Relaxed structures: R-3c FeBO3(10-14) on P21/c La2SiO5(10-1)

2 cells of FeBO3(10-14) on 1 of La2SiO5(10-1), with [20-2-1] along [010]; the film is strained by +4.9% and +4.7% in the plane and −3.4% along its normal. The learned potential PET-MAD placed the film on the substrate, for up to three pairs of terminations. DFT then relaxed up to 6 Å on each side of the interface, with the rest of the substrate held and the rest of the film rigid, and the same atoms of each slab alone.

The interface (28 B, 28 Fe, 24 La, 144 O and 12 Si atoms), relaxed in r2SCAN+rVV10:
236
Lattice="7.5015 0 0 0 9.6815 0 0 0 50.4" pbc="T T F"
O 0.63 5.784 7.227
O 3.933 2.327 7.502
O 2.765 9.475 7.654
O 5.666 4.455 7.779
O 6.577 9.468 7.881
La 2.704 4.431 8.068
La 0.912 8.067 8.148
Si 6.987 5.23 8.268
Si 3.107 1.221 8.361
La 6.189 2.09 8.544
La 4.736 8.185 8.562
O 2.886 6.65 8.848
O 1.835 1.996 8.963
O 6.573 6.587 9.119
O 0.354 4.16 9.174
O 4.261 0.769 9.48
O 3.221 4.271 10.349
O 7.186 0.875 10.649
O 0.989 8.155 10.647
O 5.615 2.994 10.815
O 4.704 7.979 10.905
La 1.105 2.954 11.16
La 2.807 6.578 11.292
Si 4.332 3.73 11.441
Si 0.565 9.488 11.512
La 6.574 6.623 11.651
La 4.902 0.577 11.783
O 1.84 0.545 12.143
O 0.968 5.253 12.058
O 3.47 2.673 12.343
O 4.744 5.077 12.273
O 6.971 8.917 12.602
O 0.531 2.815 13.539
O 4.032 9.059 13.798
O 2.757 6.654 13.868
O 5.646 1.493 14.003
O 6.553 6.493 14.085
La 2.596 1.499 14.373
La 0.935 5.102 14.486
Si 6.917 2.261 14.619
Si 3.166 8.004 14.706
La 4.686 5.163 14.839
La 6.347 8.767 14.952
O 2.802 3.772 15.24
O 1.895 8.772 15.322
O 0.281 1.207 15.527
O 6.508 3.611 15.457
O 4.281 7.45 15.786
O 3.22 1.348 16.723
O 7.221 7.592 16.983
O 0.994 5.188 17.052
O 5.607 0.027 17.187
O 4.699 5.026 17.27
La 1.155 0.032 17.557
La 2.816 3.636 17.671
Si 4.335 0.794 17.804
Si 0.585 6.538 17.89
La 6.566 3.696 18.023
La 4.905 7.3 18.136
O 0.948 2.306 18.424
O 1.856 7.306 18.506
O 4.744 2.144 18.642
O 3.47 9.422 18.711
O 6.971 5.984 18.971
O 0.531 9.563 19.908
O 2.714 3.784 20.206
O 3.984 6.176 20.21
O 6.49 3.558 20.396
O 5.7 8.191 20.361
La 2.546 8.272 20.769
La 0.89 2.251 20.857
Si 6.918 9.034 20.964
Si 3.114 5.102 21.091
La 4.576 2.213 21.182
La 6.344 5.822 21.297
O 2.685 0.844 21.63
O 6.417 0.732 21.701
O 1.836 5.882 21.712
O 4.314 4.524 22.087
O 0.269 8.148 22.057
O 2.029 3.217 23.13
O 3.133 8.162 23.117
O 6.997 4.315 23.197
O 5.678 7.026 23.411
O 4.62 1.843 23.695
Si 0.663 3.453 23.967
Si 4.225 7.345 24.027
La 6.296 0.076 24.094
La 2.52 0.819 24.109
La 1.161 6.677 24.06
O 0.19 1.927 24.261
La 4.752 4.09 24.338
O 3.431 5.992 24.415
O 0.846 8.903 25.062
O 4.467 8.445 25.211
O 0.913 4.449 25.255
O 2.362 2.367 26.203
O 5.823 0.628 26.396
O 5.753 5.349 26.385
O 2.017 6.973 26.449
O 3.026 0.198 26.93
O 6.726 7.522 26.867
Fe 0.972 8.588 26.949
B 3.09 1.568 27.039
O 6.601 2.824 26.961
Fe 1.3 3.932 27.027
O 3.131 4.893 27.042
B 6.686 6.146 27.029
B 6.703 1.446 27.055
B 3.022 6.297 27.075
Fe 4.744 8.775 27.08
Fe 4.971 3.895 27.458
O 0.214 0.819 27.785
O 3.95 7.022 27.834
O 3.987 2.208 27.908
O 0.137 5.521 27.851
O 1.464 3.206 28.883
O 1.395 8.059 28.904
O 5.152 9.445 28.94
O 5.184 4.652 29.132
O 2.352 0.478 29.643
Fe 0.479 1.499 29.632
Fe 0.488 6.349 29.634
O 6.11 7.353 29.646
Fe 4.172 1.436 29.703
O 6.156 2.525 29.68
B 2.346 3.933 29.678
O 2.354 5.325 29.655
Fe 4.202 6.407 29.711
B 6.097 8.741 29.677
B 2.313 8.769 29.651
B 6.157 3.895 29.795
O 3.237 8.069 30.438
O 7.01 9.456 30.443
O 3.246 3.218 30.462
O 7.091 4.616 30.495
O 4.519 0.825 31.52
O 0.78 2.164 31.511
O 4.519 5.666 31.52
O 0.78 7.005 31.511
O 1.67 0.059 32.294
B 1.689 1.451 32.289
B 5.439 1.548 32.288
O 5.459 2.941 32.284
Fe 3.563 3.918 32.29
Fe 7.313 3.922 32.289
O 1.67 4.9 32.294
B 1.689 6.292 32.289
B 5.439 6.389 32.288
O 5.459 7.781 32.284
Fe 3.563 8.758 32.29
Fe 7.313 8.763 32.289
O 6.347 0.834 33.066
O 2.612 2.174 33.055
O 6.347 5.675 33.066
O 2.612 7.015 33.055
O 0.127 3.245 34.103
O 3.889 4.585 34.093
O 0.127 8.086 34.103
O 3.889 9.425 34.093
O 1.067 0.52 34.867
Fe 2.921 1.501 34.872
Fe 6.673 1.497 34.873
O 4.78 2.48 34.877
B 4.799 3.871 34.871
B 1.047 3.969 34.871
O 1.067 5.361 34.867
Fe 2.921 6.342 34.872
Fe 6.673 6.338 34.873
O 4.78 7.321 34.877
B 4.799 8.712 34.871
B 1.047 8.809 34.871
O 1.956 3.254 35.649
O 5.721 4.595 35.638
O 1.956 8.095 35.649
O 5.721 9.435 35.638
O 3.237 0.825 36.686
O 6.999 2.164 36.676
O 3.237 5.666 36.686
O 6.999 7.005 36.676
O 4.177 2.941 37.45
O 4.177 7.781 37.45
O 0.388 0.059 37.46
B 0.407 1.451 37.454
B 4.157 1.548 37.454
Fe 2.281 3.918 37.456
Fe 6.031 3.922 37.455
O 0.388 4.9 37.46
B 0.407 6.292 37.454
B 4.157 6.389 37.454
Fe 2.281 8.758 37.456
Fe 6.031 8.763 37.455
O 5.065 0.834 38.232
O 1.329 2.174 38.221
O 5.065 5.675 38.232
O 1.329 7.015 38.221
O 6.324 3.202 39.23
O 2.568 4.641 39.228
O 6.324 8.043 39.23
O 2.568 9.482 39.228
Fe 1.514 1.359 40.017
Fe 5.263 1.65 40.017
O 3.529 2.592 40.049
B 7.284 3.881 39.979
B 3.529 3.965 39.978
Fe 1.514 6.2 40.017
Fe 5.263 6.491 40.017
O 3.529 7.433 40.049
B 7.284 8.722 39.979
B 3.529 8.806 39.978
O 7.282 0.413 40.052
O 7.282 5.254 40.052
O 0.718 3.093 40.654
O 4.465 4.752 40.653
O 0.718 7.933 40.654
O 4.465 9.593 40.653
O 1.871 0.531 41.865
O 5.622 2.478 41.868
O 1.871 5.372 41.865
O 5.622 7.319 41.868
Fe 1.269 3.584 42.414
Fe 5.018 4.267 42.414
Fe 1.269 8.425 42.414
Fe 5.018 9.108 42.414
B 2.841 1.21 42.693
B 6.593 1.8 42.696
B 2.841 6.051 42.693
B 6.593 6.641 42.696
O 6.535 0.435 42.774
O 2.783 2.575 42.776
O 6.535 5.275 42.774
O 2.783 7.416 42.776
O 3.772 0.441 43.31
O 0.023 2.57 43.312
O 3.772 5.282 43.31
O 0.023 7.41 43.312

The strained slab of R-3c FeBO3(10-14) alone (28 B, 28 Fe and 84 O atoms), relaxed in r2SCAN+rVV10:
140
Lattice="7.5015 0 0 0 9.6815 0 0 0 30.24" pbc="T T F"
O 5.806 0.588 6.655
O 2.055 2.441 6.655
O 5.803 5.43 6.654
O 2.057 7.28 6.654
O 3.039 0.279 7.185
O 6.787 2.748 7.181
O 3.037 5.121 7.18
O 6.79 7.588 7.177
B 6.741 1.362 7.264
B 2.988 1.665 7.265
B 6.74 6.203 7.262
B 2.991 6.507 7.265
Fe 0.946 3.722 7.444
Fe 4.697 4.148 7.447
Fe 0.948 8.561 7.446
Fe 4.7 8.988 7.448
O 0.205 0.697 8.066
O 3.952 2.331 8.069
O 0.203 5.537 8.066
O 3.955 7.173 8.069
O 1.382 3.189 9.252
O 5.131 4.677 9.257
O 1.383 8.031 9.256
O 5.133 9.519 9.258
O 2.332 0.484 9.912
Fe 0.477 1.445 9.918
Fe 4.226 1.582 9.92
O 6.081 2.542 9.9
O 2.329 5.323 9.908
Fe 0.475 6.286 9.918
Fe 4.224 6.42 9.919
O 6.076 7.383 9.903
B 2.318 3.943 9.957
B 6.07 3.923 9.959
B 2.319 8.786 9.962
B 6.072 8.763 9.959
O 3.249 3.241 10.711
O 6.998 4.63 10.71
O 3.249 8.079 10.712
O 6.999 9.472 10.71
O 4.503 0.842 11.77
O 0.764 2.181 11.76
O 4.503 5.682 11.77
O 0.764 7.021 11.76
O 1.655 0.076 12.544
B 1.674 1.467 12.538
B 5.424 1.565 12.538
O 5.444 2.957 12.533
Fe 3.548 3.934 12.54
Fe 7.298 3.938 12.539
O 1.655 4.916 12.544
B 1.674 6.308 12.538
B 5.424 6.405 12.538
O 5.444 7.798 12.533
Fe 3.548 8.775 12.54
Fe 7.298 8.779 12.539
O 6.332 0.85 13.316
O 2.596 2.191 13.305
O 6.332 5.691 13.316
O 2.596 7.031 13.305
O 3.874 4.601 14.343
O 3.874 9.442 14.343
O 0.112 3.262 14.353
O 0.112 8.103 14.353
O 1.052 0.537 15.116
Fe 2.906 1.518 15.122
Fe 6.657 1.514 15.123
O 4.764 2.496 15.126
B 4.783 3.888 15.121
B 1.032 3.985 15.121
O 1.052 5.377 15.116
Fe 2.906 6.359 15.122
Fe 6.657 6.354 15.123
O 4.764 7.337 15.126
B 4.783 8.729 15.121
B 1.032 8.826 15.121
O 1.94 3.271 15.899
O 5.706 4.611 15.888
O 1.94 8.111 15.899
O 5.706 9.452 15.888
O 3.221 0.842 16.936
O 6.984 2.181 16.926
O 3.221 5.682 16.936
O 6.984 7.021 16.926
O 0.372 0.076 17.709
B 0.391 1.467 17.704
B 4.141 1.565 17.704
O 4.161 2.957 17.699
Fe 2.265 3.934 17.706
Fe 6.015 3.938 17.705
O 0.372 4.916 17.709
B 0.391 6.308 17.704
B 4.141 6.405 17.704
O 4.161 7.798 17.699
Fe 2.265 8.775 17.706
Fe 6.015 8.779 17.705
O 5.05 0.85 18.482
O 1.314 2.191 18.471
O 5.05 5.691 18.482
O 1.314 7.031 18.471
O 6.309 3.218 19.48
O 2.552 4.657 19.478
O 6.309 8.059 19.48
O 2.552 9.498 19.478
B 7.268 3.897 20.229
B 3.513 3.981 20.228
B 7.268 8.738 20.229
B 3.513 8.822 20.228
O 7.266 0.43 20.301
Fe 1.498 1.375 20.266
Fe 5.248 1.667 20.267
O 3.514 2.609 20.299
O 7.266 5.271 20.301
Fe 1.498 6.216 20.266
Fe 5.248 6.508 20.267
O 3.514 7.449 20.299
O 0.702 3.109 20.904
O 4.449 4.769 20.903
O 0.702 7.95 20.904
O 4.449 9.609 20.903
O 1.855 0.548 22.115
O 5.607 2.494 22.118
O 1.855 5.389 22.115
O 5.607 7.335 22.118
Fe 1.254 3.6 22.664
Fe 5.003 4.283 22.664
Fe 1.254 8.441 22.664
Fe 5.003 9.124 22.664
B 2.825 1.226 22.943
B 6.578 1.817 22.946
B 2.825 6.067 22.943
B 6.578 6.657 22.946
O 6.519 0.451 23.024
O 2.768 2.591 23.026
O 6.519 5.292 23.024
O 2.768 7.432 23.026
O 3.757 0.457 23.56
O 0.008 2.586 23.562
O 3.757 5.298 23.56
O 0.008 7.427 23.562
